Relaxed structures from a DFT study of interstitial H near the interface of SiO2 on Si0.75Ge0.25(001) strained to Si

They can include metastable forms and reference structures, such as a clean host or a free molecule. Learned potentials proposed many of the starting structures, and made any amorphous part.

A periodic cell (Ge40H13O138Si226, charge -1), relaxed in HSE06:
417
Lattice="10.8886 10.8886 0 -10.8886 10.8886 0 0.5327 0.1803 30.2467" pbc="T T T"
O -8.064 8.196 0.177
O 2.82 8.184 0.18
O -2.563 2.701 0.28
O -2.559 13.6 0.282
Si 1.664 7.091 0.618
Si -6.476 14.991 0.634
Si 1.67 17.987 0.619
Si 1.296 1.287 0.734
Si -1.748 9.098 0.749
Si -6.945 9.318 0.653
Si 3.941 9.31 0.657
Si 1.295 12.183 0.689
Si 4.416 15.002 0.651
Si -3.438 7.368 0.786
Si 7.251 12.443 0.79
Si -3.636 12.453 0.782
Si -3.414 18.27 0.772
Si -1.722 19.997 0.763
Si -1.449 3.773 0.861
Si -1.444 14.669 0.868
Si 2.82 5.385 1.842
Si 2.831 16.306 1.866
Si -2.566 5.518 1.997
Si -5.303 8.202 1.965
Si 0.074 8.193 1.967
Si 5.598 8.185 1.952
Si -8.06 10.923 1.993
Si 2.812 10.934 1.964
Si -2.562 16.416 1.991
Si 0.106 19.091 1.988
Si -2.588 10.844 2.103
Si 8.303 10.84 2.116
Si 5.678 13.645 2.072
Si -5.204 13.654 2.067
Si 0.055 2.609 2.196
Si 0.065 13.492 2.181
Si 4.236 6.713 3.22
Si 1.505 4.074 3.33
Si -6.68 6.778 3.276
Si 1.411 9.585 3.3
Si -6.673 12.296 3.337
Si 4.208 12.278 3.331
Si 1.515 14.951 3.324
Si -3.89 4.141 3.407
Si -1.178 6.793 3.393
Si -9.41 9.549 3.36
Si -4.023 9.547 3.418
Si 6.862 9.535 3.416
Si -3.884 15.036 3.408
Si -1.181 17.694 3.39
H 4.05 9.358 3.483
Si -1.27 12.173 3.521
Si 9.615 12.173 3.528
Si 3.115 8.414 4.405
Si -8.012 8.17 4.673
Si -2.579 8.184 4.719
Si 2.883 13.641 4.719
Si -8.008 13.653 4.722
Ge -5.357 16.318 4.749
Si -2.582 19.075 4.721
Si -2.556 2.774 4.794
Ge 0.204 5.459 4.791
Ge 0.107 10.815 4.843
Ge -5.37 10.914 4.79
Ge 5.53 10.919 4.795
Si -2.573 13.644 4.78
Ge 0.153 16.294 4.76
Ge 5.541 16.336 4.752
Ge 0.129 21.713 4.846
Ge 1.67 6.965 6.023
Si -6.723 9.505 6.142
Ge 1.521 12.268 6.15
Ge -3.952 17.728 6.145
Ge 1.539 17.715 6.138
Si -1.19 4.088 6.162
Ge -3.936 6.837 6.151
Si -1.267 9.464 6.206
Si 4.191 9.532 6.179
Ge -9.367 12.286 6.157
Ge -3.953 12.299 6.182
Ge 6.949 12.311 6.173
Si -1.219 14.946 6.176
Si -6.706 14.977 6.172
Si 4.197 14.965 6.157
Si -1.272 20.368 6.195
Si -2.565 5.428 7.519
Si 2.841 5.482 7.511
Si 0.152 8.12 7.5
Si -5.34 8.197 7.53
Si 5.547 8.196 7.547
Si -8.036 10.872 7.533
Si -2.589 10.878 7.546
Si 2.849 10.871 7.55
Si 8.301 10.89 7.548
Si 5.557 13.649 7.549
Si -5.343 13.651 7.549
Si -2.582 16.316 7.514
Si 2.879 16.33 7.546
Si 0.118 19.043 7.534
Si 0.13 2.74 7.558
Si 0.13 13.609 7.554
Si 1.53 4.081 8.878
Si -1.224 6.805 8.866
Si 4.195 6.824 8.9
Si -3.966 9.533 8.895
Si 1.472 9.499 8.874
Si 6.93 9.534 8.894
Si -6.701 12.273 8.868
Si -1.251 12.259 8.911
Si 4.186 12.28 8.868
Si 9.642 12.267 8.91
Si -3.934 14.969 8.892
Si 1.519 14.952 8.889
Si 6.962 14.973 8.89
Si -1.239 17.681 8.874
Si 4.207 17.723 8.907
Si 1.486 20.399 8.882
Si -2.587 8.157 10.215
Si -2.586 19.051 10.222
Ge 0.122 5.41 10.257
Si 2.849 8.199 10.269
Ge -5.36 10.914 10.265
Ge 0.113 10.856 10.28
Ge 5.531 10.916 10.261
Si -8.007 13.632 10.263
Si -2.59 13.633 10.29
Si 2.887 13.63 10.272
Si 8.301 13.635 10.292
Ge -5.313 16.331 10.277
Ge 0.12 16.295 10.262
Ge 5.585 16.332 10.28
Si 2.85 19.087 10.277
Ge 0.115 21.754 10.283
Si -1.288 9.476 11.632
Si 9.606 9.477 11.634
Si -1.229 4.071 11.687
Ge -3.91 6.834 11.692
Ge 1.514 6.793 11.672
Si -6.725 9.572 11.672
Si 4.163 9.571 11.665
Ge -9.351 12.259 11.67
Ge -3.998 12.305 11.706
Ge 1.533 12.255 11.668
Ge 6.891 12.306 11.704
Si -6.664 14.957 11.677
Si -1.232 14.955 11.69
Si 4.225 14.962 11.68
Ge -3.913 17.719 11.689
Ge 1.513 17.68 11.676
Si 0.148 2.72 13.03
Si 0.048 8.113 13.004
Si -5.34 8.239 12.987
Si 5.548 8.24 12.982
Si -2.657 10.818 12.98
Si 8.233 10.82 12.979
Si 0.149 13.607 13.03
Si 0.049 19.003 13.007
Si -2.552 5.429 13.085
Si 2.917 5.425 13.059
Si -8.029 10.903 13.127
Si 2.86 10.902 13.124
Si -2.553 16.318 13.084
Si 2.918 16.315 13.063
Si -5.36 13.676 13.158
Si 5.53 13.677 13.158
Si -1.275 12.178 14.236
Si 9.615 12.18 14.236
Si 1.424 9.439 14.31
Si 1.425 20.327 14.313
Si 1.555 4.048 14.39
Si 4.262 6.889 14.356
Si -4.013 9.527 14.412
Si 6.876 9.526 14.409
Si 1.555 14.936 14.39
Si 4.262 17.779 14.361
Si -1.248 6.805 14.482
Si 4.173 12.31 14.549
Si -3.913 15.023 14.488
Si 6.977 15.024 14.488
Si -1.249 17.693 14.481
Si -6.714 12.31 14.552
Si 0.01 10.759 15.579
Si 10.898 10.761 15.58
Si 2.807 8.16 15.694
Si -2.513 13.536 15.677
Si 8.376 13.536 15.678
Si 2.807 19.05 15.698
Ge 0.204 5.412 15.785
Ge -5.12 5.747 15.83
Ge 5.768 5.749 15.827
Si -2.633 8.215 15.793
Si 8.257 8.216 15.792
Ge 0.205 16.301 15.786
Si 3.01 2.971 15.937
Ge -5.31 10.917 15.889
Ge 5.579 10.917 15.886
Si 3.011 13.859 15.937
O 1.062 0.887 16.317
O 1.061 11.775 16.318
Si -0.818 3.627 16.951
Si -0.818 14.516 16.95
Si 4.201 4.606 17.063
Si 1.809 6.572 17.1
Si -6.926 9.615 17.088
Si 3.963 9.614 17.085
Si -1.483 9.756 17.069
Si 9.405 9.758 17.069
Si -3.591 12.055 17.128
Si 7.296 12.055 17.127
Si 4.2 15.494 17.065
Si 1.809 17.461 17.102
Si 0.799 2.023 17.441
O 2.307 2.634 17.439
Si 0.798 12.911 17.44
O 2.306 13.522 17.439
Ge -3.958 7.18 17.5
Ge 6.931 7.181 17.497
O 3.021 5.607 17.631
O -2.521 10.911 17.626
O 8.366 10.911 17.626
O 3.02 16.494 17.632
H -7.856 10.543 17.786
H 3.032 10.542 17.782
H -1.262 4.01 18.303
O -5.871 14.874 18.327
H -1.263 14.9 18.301
O 5.016 14.874 18.33
O 1.089 7.213 18.412
O -0.902 8.964 18.385
O -4.083 12.917 18.424
O 6.803 12.916 18.423
O 1.09 18.102 18.414
O -0.902 19.854 18.383
Si -5.553 8.572 18.614
Si 5.336 8.573 18.612
O 0.299 1.26 18.776
O 0.299 12.15 18.777
O -3.349 4.482 19.148
Si -0.263 7.682 19.146
Si -4.574 14.304 19.089
Si 6.313 14.303 19.091
O -3.348 15.372 19.148
Si -0.263 18.572 19.146
O -1.305 6.431 19.193
O -1.304 17.32 19.191
Si -2.882 6.031 19.382
Si -2.882 16.922 19.38
O -4.96 9.863 19.457
O 5.926 9.865 19.456
O -6.133 7.549 19.768
O 4.759 7.549 19.767
Si 0.023 1.272 20.361
Si 0.024 12.159 20.362
O 0.158 8.168 20.629
O -5.059 14.007 20.585
O 5.83 14.004 20.587
O 0.156 19.059 20.629
O -1.562 12.1 20.737
O 9.326 12.099 20.735
O 0.66 2.634 20.914
O 0.662 13.52 20.917
O -3.138 6.323 20.972
Si -5.254 10.424 20.951
Si 5.634 10.424 20.951
O -10.196 10.807 20.963
O 0.693 10.805 20.961
O -6.247 11.692 21.009
O 4.64 11.691 21.011
O -3.138 17.217 20.97
O -7.64 13.872 21.24
O 3.25 13.872 21.244
Si -6.318 7.688 21.374
Si 4.572 7.688 21.373
Si -6.181 13.247 21.452
Si 4.708 13.245 21.455
Si 0.038 9.46 21.588
O -3.855 10.911 21.564
O 7.035 10.911 21.563
Si 0.039 20.351 21.589
O 1.594 4.986 21.651
O 3.052 7.279 21.727
O 1.594 15.874 21.651
O 3.05 18.168 21.73
Si 1.78 3.367 21.804
O -5.959 9.219 21.781
O 4.931 9.218 21.78
O -1.543 9.727 21.831
O 9.347 9.73 21.835
Si -2.3 11.154 21.838
Si 8.588 11.156 21.839
Si 1.781 14.256 21.807
O -5.349 6.706 22.202
O 5.54 6.705 22.202
Si -3.862 6.124 22.412
Si -3.859 17.015 22.41
Si 2.335 6.097 22.562
Si 2.333 16.985 22.564
O -3.914 4.569 22.877
O -3.908 15.458 22.871
O 0.769 9.183 22.989
O -5.678 13.432 22.979
O 5.211 13.427 22.983
O 0.773 20.072 22.989
O 1.527 2.838 23.304
O -2.158 11.834 23.286
O 8.73 11.84 23.285
O 1.528 13.729 23.307
O 3.471 5.272 23.36
O 3.471 16.163 23.363
O -3.156 6.968 23.6
O -3.153 17.858 23.598
O 1.343 6.729 23.659
O 1.337 17.615 23.658
Si -4.69 14.398 23.824
Si 6.196 14.395 23.829
H 1.968 3.254 24.049
H 1.96 14.15 24.054
Si 0.666 8.098 24.176
Si 0.667 18.987 24.176
O -0.861 7.775 24.501
O -0.862 18.674 24.504
Si -2.802 12.103 24.733
Si 8.087 12.102 24.733
O -3.686 13.453 24.659
O 7.202 13.453 24.664
Si 3.918 5.128 24.895
Si -2.294 7.236 24.943
O -5.562 15.242 24.892
O 5.321 15.235 24.899
Si 3.916 16.015 24.898
Si -2.294 18.128 24.943
O -3.704 10.817 25.175
O 7.183 10.815 25.167
O 1.376 8.672 25.486
O 1.383 19.556 25.485
O 2.738 4.228 25.554
O 4.061 6.58 25.567
O 2.73 15.122 25.555
O 4.066 17.465 25.572
O 9.321 12.348 25.743
O -1.567 12.354 25.74
O -2.145 5.838 25.757
O -2.138 16.729 25.754
O -2.933 8.382 25.899
O 7.949 8.382 25.899
O -5.445 8.833 25.977
O 5.438 8.836 25.976
H -8.029 10.618 26.109
H 2.845 10.626 26.123
Si -4.004 9.567 26.172
Si 6.879 9.57 26.17
O 0.763 2.697 26.395
O 0.762 13.587 26.401
Si -6.343 7.664 26.671
Si 4.54 7.666 26.668
Si -8.734 9.458 26.663
Si 2.145 9.459 26.669
Si -0.731 2.247 26.871
Si 2.035 3.577 26.856
Si -0.733 13.137 26.873
Si 2.033 14.469 26.86
O -1.527 3.624 27.209
Si -1.909 5.203 27.229
O -1.527 14.515 27.211
Si -1.907 16.095 27.227
O -7.648 8.402 27.282
O 3.234 8.402 27.28
O -7.76 13.522 27.57
O 3.131 13.527 27.566
O -3.962 10.188 27.672
O 6.921 10.201 27.664
O -5.58 15.041 27.651
O 5.309 15.042 27.668
O 1.621 4.777 27.838
O -5.496 6.833 27.781
O 5.389 6.832 27.774
O 1.076 9.965 27.773
O 1.622 15.67 27.843
O 1.092 20.864 27.767
O -0.697 6.035 27.934
O -0.695 16.928 27.933
O -5.519 12.332 27.969
O 5.363 12.343 28.009
O -3.283 16.271 28.044
O -3.281 5.38 28.053
O -0.553 12.078 28.088
O 10.346 12.081 28.09
Si -6.307 13.713 28.248
Si 4.57 13.722 28.27
Si -4.862 16.337 28.335
Si 6.029 16.338 28.346
Si -4.732 11.133 28.739
Si 6.148 11.125 28.75
Si 0.579 5.535 28.809
Si 0.125 10.778 28.8
Si 11.036 10.787 28.8
Si 0.579 16.43 28.811
O -0.977 9.758 29.418
O 9.947 9.765 29.433
O 1.39 6.729 29.526
O 1.394 17.623 29.532
H -3.199 7.303 29.603
O -5.777 10.211 29.563
O 5.106 10.187 29.552
H -3.114 18.187 29.58
O 7.215 11.828 29.728
O -3.672 11.853 29.71
O -6.45 14.005 29.83
O 4.395 14.038 29.847
O 0.008 4.47 29.867
H 2.297 13.332 29.941
O 0.007 15.373 29.873
O -5.11 16.243 29.936
O 5.781 16.25 29.948
H 2.394 2.429 30.034
O -9.894 11.273 30.077
O 0.957 11.257 30.09
